Relaxed structures: P4/mmm Sr2Nb5O9(001) on Fddd TiSi2(010)

6 cells of Sr2Nb5O9(001) on 5 of TiSi2(010), with [010] along [30-1]; the film is strained by +1.1% and −2.3% in the plane and +0.5% along its normal. The learned potential PET-MAD placed the film on the substrate, for up to three pairs of terminations. DFT then relaxed up to 6 Å on each side of the interface, with the rest of the substrate held and the rest of the film rigid, and the same atoms of each slab alone.

The interface (30 Nb, 54 O, 60 Si, 12 Sr and 30 Ti atoms), relaxed in r2SCAN+rVV10:
186
Lattice="7.1659 4.2541 0 -9.5545 8.5082 0 0 0 38.4" pbc="T T F"
Si -1.204 2.115 7.644
Si -3.593 6.37 7.644
Si 1.184 6.369 7.644
Si -5.982 10.623 7.644
Si -1.204 10.623 7.644
Ti -2.383 4.252 8.178
Ti 2.394 4.252 8.178
Ti -9.549 8.506 8.178
Ti -4.772 8.506 8.178
Ti 0.005 8.506 8.178
Si 1.194 2.13 8.92
Si -5.972 6.384 8.92
Si -1.194 6.384 8.92
Si 3.583 6.384 8.92
Si -3.583 10.638 8.92
Si -4.775 4.255 9.324
Si 0.002 4.255 9.324
Si 4.779 4.255 9.324
Si -7.164 8.509 9.324
Si -2.387 8.509 9.324
Ti -1.197 2.128 10.252
Ti 3.581 2.128 10.252
Ti -3.585 6.382 10.252
Ti 1.192 6.383 10.252
Ti -1.197 10.636 10.252
Si -0.001 0.001 10.935
Si -2.389 4.255 10.935
Si 2.388 4.255 10.935
Si -4.778 8.509 10.935
Si -0.001 8.509 10.935
Si 1.191 2.126 11.492
Si -5.975 6.38 11.492
Si -1.198 6.38 11.492
Si 3.579 6.38 11.492
Si -3.586 10.634 11.492
Ti -4.777 4.255 12.225
Ti 0 4.255 12.225
Ti 4.777 4.255 12.225
Ti -7.166 8.509 12.225
Ti -2.388 8.509 12.225
Si -1.194 2.127 12.949
Si 3.583 2.127 12.949
Si -3.583 6.381 12.949
Si 1.194 6.381 12.949
Si -1.194 10.635 12.949
Si 0 0 13.571
Si -2.389 4.254 13.571
Si 2.389 4.254 13.571
Si -4.777 8.508 13.571
Si 0 8.508 13.571
Ti 1.189 2.133 14.338
Ti -1.196 6.39 14.345
Ti -3.583 10.636 14.343
Ti -5.969 6.381 14.36
Ti 3.583 6.373 14.355
Si -0.027 4.256 15.025
Si 4.791 4.255 15.043
Si -2.39 8.517 15.029
Si -4.758 4.256 15.075
Si -7.18 8.516 15.05
Si -1.181 2.123 15.587
Si 3.592 2.136 15.627
Si 1.183 6.404 15.628
Si -3.557 6.368 15.672
Si -1.204 10.664 15.65
Ti 2.368 4.248 16.179
Ti -4.775 8.497 16.218
Ti -0.01 8.537 16.253
Ti -2.381 4.228 16.425
Ti 7.147 4.256 16.404
Si 1.201 2.161 17.213
Si 3.5 6.335 17.221
Si -1.186 6.413 17.245
Si -5.962 6.394 17.289
Si -3.631 10.6 17.271
Si 0.034 4.329 17.72
Si -2.344 8.521 17.749
Si -7.144 8.551 17.687
Si 4.843 4.242 17.786
Si -4.726 4.269 17.762
Ti -1.218 2.213 18.239
Ti -1.183 10.686 18.414
Si 2.515 4.392 18.589
Ti 1.184 6.418 18.637
Ti -3.61 6.454 18.562
Ti 3.527 2.186 18.655
Si 0.126 8.627 18.735
Si -4.709 8.68 18.652
Si -2.19 4.47 19.072
Si 0.123 0.326 19.177
O -2.093 3.309 20.36
O 3.492 2.324 20.702
O 1.334 6.177 20.673
O -4.015 6.968 20.735
O 6.808 4.14 20.829
O -0.895 10.09 20.849
Sr 0.703 3.19 20.875
Sr -4.897 4.511 21.03
Sr 4.27 5.182 20.961
Sr -1.31 6.844 20.962
Sr -6.825 8.066 20.968
Sr -3.403 10.231 20.997
O 1.601 1.284 22.594
O -1.115 2.04 22.593
O 2.395 4.177 22.596
O -0.393 4.884 22.557
Nb 1.413 5.977 22.635
O 0.423 7.809 22.633
Nb 3.399 2.385 22.683
Nb -2.111 3.774 22.728
O -3.105 5.502 22.741
O -5.946 6.303 22.724
O 3.248 6.986 22.686
Nb -4.114 7.308 22.666
O -2.372 8.438 22.669
O -5.12 9.094 22.669
Nb -0.594 9.577 22.705
Nb -0.163 0.261 22.793
O 5.156 3.454 22.85
O -1.596 11.307 23.12
O 3.294 2.346 24.634
O -2.082 3.732 24.61
O 1.365 5.944 24.608
O -4.129 7.314 24.632
O -0.242 0.465 24.684
O -0.559 9.4 24.66
Sr -5.006 4.531 24.816
Sr 4.18 5.208 24.825
Sr -1.364 6.693 24.822
Sr -6.925 8.061 24.822
Sr -3.371 10.153 24.801
Sr 0.629 3.093 24.853
O 1.599 1.324 26.582
O -1.187 2.033 26.58
O 5.181 3.451 26.582
O 2.396 4.16 26.58
O -0.392 4.869 26.582
O -3.177 5.578 26.58
O -5.965 6.287 26.582
O 3.191 6.996 26.582
O 0.405 7.705 26.58
O -2.382 8.414 26.582
O -5.168 9.123 26.58
O -1.585 11.25 26.58
Nb -0.191 0.261 26.722
Nb 3.392 2.388 26.722
Nb -2.181 3.806 26.722
Nb 1.401 5.933 26.722
Nb -4.172 7.351 26.722
Nb -0.589 9.478 26.722
O 0.603 3.096 28.641
O -4.971 4.514 28.641
O 4.186 5.223 28.641
O -1.388 6.641 28.641
O -6.961 8.059 28.641
O -3.378 10.186 28.641
Nb 1.599 1.325 28.78
Nb -1.185 2.028 28.768
Nb 5.182 3.452 28.78
Nb 2.398 4.155 28.768
Nb -0.391 4.87 28.78
Nb -3.175 5.573 28.768
Nb -5.965 6.288 28.78
Nb 3.192 6.997 28.78
Nb 0.408 7.7 28.768
Nb -2.382 8.415 28.78
Nb -5.166 9.118 28.768
Nb -1.583 11.245 28.768
Nb -0.189 0.268 30.722
Nb 3.393 2.395 30.722
Nb -2.18 3.813 30.722
Nb 1.403 5.94 30.722
Nb -4.17 7.358 30.722
Nb -0.588 9.485 30.722
O 1.597 1.327 30.83
O -1.188 2.036 30.85
O 5.179 3.454 30.83
O 2.395 4.163 30.85
O -0.394 4.872 30.83
O -3.179 5.581 30.85
O -5.967 6.29 30.83
O 3.189 6.999 30.83
O 0.404 7.708 30.85
O -2.384 8.417 30.83
O -5.169 9.126 30.85
O -1.586 11.253 30.85

The strained slab of P4/mmm Sr2Nb5O9(001) alone (30 Nb, 54 O and 12 Sr atoms), relaxed in r2SCAN+rVV10:
96
Lattice="7.1659 4.2541 0 -9.5545 8.5082 0 0 0 24" pbc="T T F"
O 3.681 2.634 6.955
O -1.895 4.053 6.955
O 6.733 4.351 6.956
O 1.157 5.77 6.955
O -4.415 7.188 6.956
O -0.304 9.724 6.956
Sr 0.566 3.302 7.232
Sr -5.006 4.72 7.232
Sr 4.269 5.101 7.232
Sr -1.306 6.521 7.233
Sr -6.879 7.938 7.233
Sr -3.413 10.392 7.232
O 1.623 1.366 8.677
O 3.214 7.038 8.676
O -2.359 8.456 8.679
O -1.165 2.075 8.835
O 0.427 7.746 8.836
O -5.146 9.165 8.837
Nb -0.154 0.312 8.882
Nb 3.398 2.419 8.882
Nb -2.176 3.837 8.882
O 2.418 4.202 8.899
O -3.156 5.619 8.902
Nb 1.438 5.984 8.882
Nb -4.136 7.402 8.882
Nb -0.583 9.51 8.882
O -1.562 11.292 8.902
O 5.206 3.493 9.093
O -0.369 4.91 9.093
O -5.942 6.329 9.092
O -0.081 0.378 10.831
O 3.327 2.356 10.831
O -2.247 3.772 10.831
O 1.512 6.049 10.83
O -4.062 7.466 10.831
O -0.653 9.445 10.831
Sr 0.622 3.141 11.077
Sr -4.951 4.559 11.078
Sr 4.22 5.263 11.077
Sr -1.354 6.682 11.077
Sr -6.928 8.099 11.077
Sr -3.359 10.231 11.076
O 1.623 1.366 12.788
O -1.162 2.075 12.785
O 5.206 3.493 12.788
O 2.421 4.202 12.785
O -0.367 4.911 12.788
O -3.153 5.62 12.785
O -5.941 6.329 12.788
O 3.216 7.038 12.788
O 0.43 7.747 12.785
O -2.358 8.456 12.788
O -5.143 9.165 12.785
O -1.56 11.292 12.785
Nb -0.166 0.303 12.928
Nb 3.417 2.43 12.928
Nb -2.157 3.848 12.928
Nb 1.426 5.975 12.928
Nb -4.147 7.393 12.928
Nb -0.564 9.52 12.928
O 0.628 3.138 14.846
O -4.946 4.556 14.846
O 4.21 5.265 14.846
O -1.363 6.683 14.846
O -6.936 8.101 14.846
O -3.353 10.228 14.846
Nb 1.624 1.367 14.986
Nb -1.16 2.07 14.974
Nb 5.207 3.494 14.986
Nb 2.423 4.197 14.974
Nb -0.366 4.912 14.986
Nb -3.15 5.615 14.974
Nb -5.94 6.33 14.986
Nb 3.216 7.039 14.986
Nb 0.433 7.742 14.974
Nb -2.357 8.457 14.986
Nb -5.141 9.16 14.974
Nb -1.558 11.287 14.974
Nb -0.165 0.31 16.928
Nb 3.418 2.437 16.928
Nb -2.155 3.855 16.928
Nb 1.428 5.982 16.928
Nb -4.146 7.4 16.928
Nb -0.563 9.527 16.928
O 1.621 1.369 17.036
O 5.204 3.496 17.036
O -0.369 4.914 17.036
O -5.943 6.332 17.036
O 3.214 7.041 17.036
O -2.36 8.459 17.036
O -1.163 2.078 17.055
O 2.42 4.205 17.055
O -3.154 5.623 17.055
O 0.429 7.75 17.055
O -5.144 9.168 17.055
O -1.562 11.295 17.055

The strained slab of P4/mmm Sr2Nb5O9(001) alone (30 Nb, 54 O and 12 Sr atoms), relaxed in r2SCAN+rVV10:
96
Lattice="7.1659 4.2541 0 -9.5545 8.5082 0 0 0 24" pbc="T T F"
O 1.037 2.502 6.962
O -1.752 3.212 6.973
O 4.617 4.629 6.962
O 1.832 5.336 6.973
O -0.956 6.047 6.962
O -3.742 6.755 6.973
O -6.529 7.465 6.962
O 2.629 8.174 6.962
O -0.16 8.884 6.973
O -2.945 9.592 6.962
O -5.733 10.302 6.973
O -2.149 12.427 6.973
Nb 0.041 4.276 7.059
Nb -5.533 5.694 7.059
Nb 3.624 6.403 7.059
Nb -1.95 7.821 7.059
Nb -7.523 9.239 7.059
Nb -3.94 11.366 7.059
Nb 1.035 2.502 9.025
Nb -1.748 3.213 9.016
Nb 4.619 4.626 9.025
Nb 1.83 5.337 9.016
Nb -0.954 6.044 9.025
Nb -3.744 6.755 9.016
Nb -6.528 7.462 9.025
Nb 2.628 8.174 9.025
Nb -0.156 8.885 9.016
Nb -2.946 9.592 9.025
Nb -5.729 10.303 9.016
Nb -2.151 12.427 9.016
O -0.756 1.438 9.115
O 2.827 3.565 9.115
O -2.747 4.983 9.115
O 0.836 7.11 9.115
O -4.737 8.528 9.115
O -1.154 10.655 9.115
Nb 0.039 4.273 11.057
Nb -5.534 5.691 11.057
Nb 3.622 6.4 11.058
Nb -1.951 7.818 11.058
Nb -7.525 9.236 11.058
Nb -3.942 11.363 11.057
O 1.036 2.501 11.2
O -1.753 3.209 11.208
O 4.619 4.628 11.199
O 1.83 5.336 11.208
O -0.954 6.046 11.199
O -3.743 6.755 11.208
O -6.528 7.464 11.199
O 2.629 8.173 11.2
O -0.16 8.882 11.208
O -2.945 9.591 11.2
O -5.734 10.3 11.208
O -2.151 12.427 11.208
Sr -0.748 1.446 12.924
Sr 2.835 3.573 12.924
Sr -2.739 4.991 12.924
Sr 0.844 7.118 12.924
Sr -4.729 8.536 12.924
Sr -1.146 10.663 12.924
O 0.03 4.264 13.149
O -5.544 5.682 13.149
O 3.612 6.391 13.149
O -1.961 7.809 13.149
O -7.534 9.227 13.149
O -3.951 11.354 13.149
O 1.038 2.503 15.11
O -1.757 3.209 15.113
Nb 0.04 4.276 15.107
O 4.621 4.63 15.11
O 1.826 5.336 15.113
Nb -5.533 5.694 15.107
O -0.953 6.048 15.11
Nb 3.623 6.403 15.107
O -3.748 6.754 15.113
O -6.526 7.467 15.11
Nb -1.95 7.821 15.107
O 2.63 8.176 15.11
O -0.165 8.881 15.113
Nb -7.524 9.239 15.107
O -2.943 9.594 15.11
O -5.738 10.3 15.113
Nb -3.941 11.366 15.107
O -2.155 12.427 15.113
Sr -0.744 1.454 16.748
Sr 2.839 3.581 16.748
Sr -2.735 4.999 16.748
Sr 0.848 7.126 16.748
Sr -4.725 8.544 16.748
Sr -1.142 10.671 16.748
O 0.018 4.247 17.066
O -5.556 5.665 17.066
O 3.601 6.374 17.066
O -1.973 7.792 17.066
O -7.546 9.21 17.066
O -3.963 11.337 17.066
